Relaxed surfaces of Sr4IrO6 (R-3c)

Miller indices refer to the conventional cell with roughly a = 9.7 Å, c = 11.9 Å. A slab's termination, or an adsorbate's site, needn't be the most stable one. Unless it was free, the lattice is the bulk crystal's, which may come from another functional.

A (11-20) slab with H added as an adsorbate (1 H, 4 Ir, 24 O and 16 Sr atoms, net moment 3 μB), relaxed in r2SCAN with the first 26 atoms held:
45
Lattice="6.8541 0 0 -0.0505 9.7024 0 0 0 23.8981" pbc="T T F"
O 0.386 6.007 6.64
O 2.835 8.72 6.639
Sr 0.909 0.749 6.714
Sr 2.364 4.274 6.714
Sr 5.038 7.363 7.078
O 2.911 1.877 7.321
O 0.362 3.147 7.32
O 5.49 0.074 7.604
O 4.637 4.949 7.604
Sr 5.064 2.512 8.045
Ir 3.441 0.087 8.225
Ir 6.685 4.937 8.225
Sr 1.611 7.363 8.222
O 1.479 0.018 8.94
O 1.793 5.006 8.94
O 6.319 6.656 9.26
O 3.757 8.07 9.259
Sr 1.636 2.512 9.677
O 3.968 1.184 9.875
O 6.159 3.839 9.874
Sr 4.106 5.55 10.057
Sr 5.97 9.176 10.057
Sr 0.679 5.55 11.341
Sr 2.543 9.176 11.341
O 0.541 1.184 11.524
O 2.732 3.839 11.524
Sr 5.078 2.495 11.71
O 2.955 6.665 12.133
O 0.351 7.999 12.145
O 4.873 0.009 12.48
O 5.228 4.995 12.463
Ir 0.016 0.093 13.183
Ir 3.276 4.927 13.167
Sr 5.088 7.369 13.183
Sr 1.594 2.513 13.339
O 1.222 4.943 13.788
O 2.035 0.087 13.862
O 3.764 3.139 14.078
O 6.34 1.888 14.196
Sr 1.694 7.315 14.225
Sr 4.254 0.826 14.64
Sr 5.793 4.249 14.694
O 3.858 6.006 14.752
O 6.279 8.704 14.964
H 6.738 9.244 15.617

A (11-20) slab with H added as an adsorbate (1 H, 4 Ir, 24 O and 16 Sr atoms, net moment 3 μB), relaxed in r2SCAN with the first 26 atoms held:
45
Lattice="6.8541 0 0 -0.0505 9.7024 0 0 0 23.8981" pbc="T T F"
O 0.386 6.007 6.64
O 2.835 8.72 6.639
Sr 0.909 0.749 6.714
Sr 2.364 4.274 6.714
Sr 5.038 7.363 7.078
O 2.911 1.877 7.321
O 0.362 3.147 7.32
O 5.49 0.074 7.604
O 4.637 4.949 7.604
Sr 5.064 2.512 8.045
Ir 3.441 0.087 8.225
Ir 6.685 4.937 8.225
Sr 1.611 7.363 8.222
O 1.479 0.018 8.94
O 1.793 5.006 8.94
O 6.319 6.656 9.26
O 3.757 8.07 9.259
Sr 1.636 2.512 9.677
O 3.968 1.184 9.875
O 6.159 3.839 9.874
Sr 4.106 5.55 10.057
Sr 5.97 9.176 10.057
Sr 0.679 5.55 11.341
Sr 2.543 9.176 11.341
O 0.541 1.184 11.524
O 2.732 3.839 11.524
Sr 5.042 2.525 11.744
O 2.896 6.713 12.173
O 0.316 8.055 12.168
O 4.914 0.024 12.478
O 5.286 5.001 12.527
Ir 0.01 0.107 13.178
Ir 3.322 4.941 13.211
Sr 5.017 7.36 13.248
Sr 1.655 2.504 13.323
O 2.074 0.126 13.783
O 6.347 1.916 14.079
O 3.753 3.102 14.198
O 1.325 4.923 14.203
Sr 1.653 7.506 14.303
Sr 4.356 0.767 14.711
O 6.284 8.758 14.781
Sr 5.63 4.255 14.851
O 3.815 6.033 14.902
H 1.871 4.918 15.011

A (11-20) slab (4 Ir, 24 O and 16 Sr atoms, net moment 4 μB), relaxed in HSE06+D4 with the first 26 atoms held:
44
Lattice="6.8541 0 0 -0.0505 9.7024 0 0 0 23.8981" pbc="T T F"
O 0.386 6.007 6.64
O 2.835 8.72 6.639
Sr 0.909 0.749 6.714
Sr 2.364 4.274 6.714
Sr 5.038 7.363 7.078
O 2.911 1.877 7.321
O 0.362 3.147 7.32
O 5.49 0.074 7.604
O 4.637 4.949 7.604
Sr 5.064 2.512 8.045
Ir 3.441 0.087 8.225
Ir 6.685 4.937 8.225
Sr 1.611 7.363 8.222
O 1.479 0.018 8.94
O 1.793 5.006 8.94
O 6.319 6.656 9.26
O 3.757 8.07 9.259
Sr 1.636 2.512 9.677
O 3.968 1.184 9.875
O 6.159 3.839 9.874
Sr 4.106 5.55 10.057
Sr 5.97 9.176 10.057
Sr 0.679 5.55 11.341
Sr 2.543 9.176 11.341
O 0.541 1.184 11.524
O 2.732 3.839 11.524
Sr 5.063 2.512 11.696
O 2.893 6.644 12.123
O 0.33 8.081 12.122
O 4.917 0.013 12.44
O 5.21 5.009 12.44
Ir 0.015 0.086 13.148
Ir 3.258 4.936 13.148
Sr 5.039 7.362 13.143
Sr 1.636 2.512 13.335
O 2.055 0.073 13.763
O 1.217 4.95 13.763
O 6.342 1.867 14.042
O 3.785 3.155 14.041
Sr 1.611 7.363 14.278
Sr 4.34 0.755 14.634
Sr 5.787 4.267 14.634
O 3.815 6.005 14.71
O 6.262 8.72 14.71

A (11-20) slab with H added as an adsorbate (1 H, 4 Ir, 24 O and 16 Sr atoms, net moment 3 μB), relaxed in HSE06+D4 with the first 26 atoms held:
45
Lattice="6.8541 0 0 -0.0505 9.7024 0 0 0 23.8981" pbc="T T F"
O 0.386 6.007 6.64
O 2.835 8.72 6.639
Sr 0.909 0.749 6.714
Sr 2.364 4.274 6.714
Sr 5.038 7.363 7.078
O 2.911 1.877 7.321
O 0.362 3.147 7.32
O 5.49 0.074 7.604
O 4.637 4.949 7.604
Sr 5.064 2.512 8.045
Ir 3.441 0.087 8.225
Ir 6.685 4.937 8.225
Sr 1.611 7.363 8.222
O 1.479 0.018 8.94
O 1.793 5.006 8.94
O 6.319 6.656 9.26
O 3.757 8.07 9.259
Sr 1.636 2.512 9.677
O 3.968 1.184 9.875
O 6.159 3.839 9.874
Sr 4.106 5.55 10.057
Sr 5.97 9.176 10.057
Sr 0.679 5.55 11.341
Sr 2.543 9.176 11.341
O 0.541 1.184 11.524
O 2.732 3.839 11.524
Sr 5.084 2.49 11.686
O 2.956 6.65 12.116
O 0.35 7.997 12.138
O 5.216 4.993 12.442
O 4.833 9.7 12.462
Ir 3.274 4.921 13.14
Sr 5.086 7.365 13.145
Ir 0.016 0.086 13.162
Sr 1.589 2.503 13.319
O 2.032 0.08 13.829
O 1.231 4.937 13.755
O 3.753 3.144 14.044
O 6.335 1.883 14.153
Sr 1.697 7.309 14.179
Sr 4.255 0.835 14.587
Sr 5.787 4.236 14.641
O 3.855 6 14.697
O 6.271 8.691 14.92
H 6.719 9.207 15.593
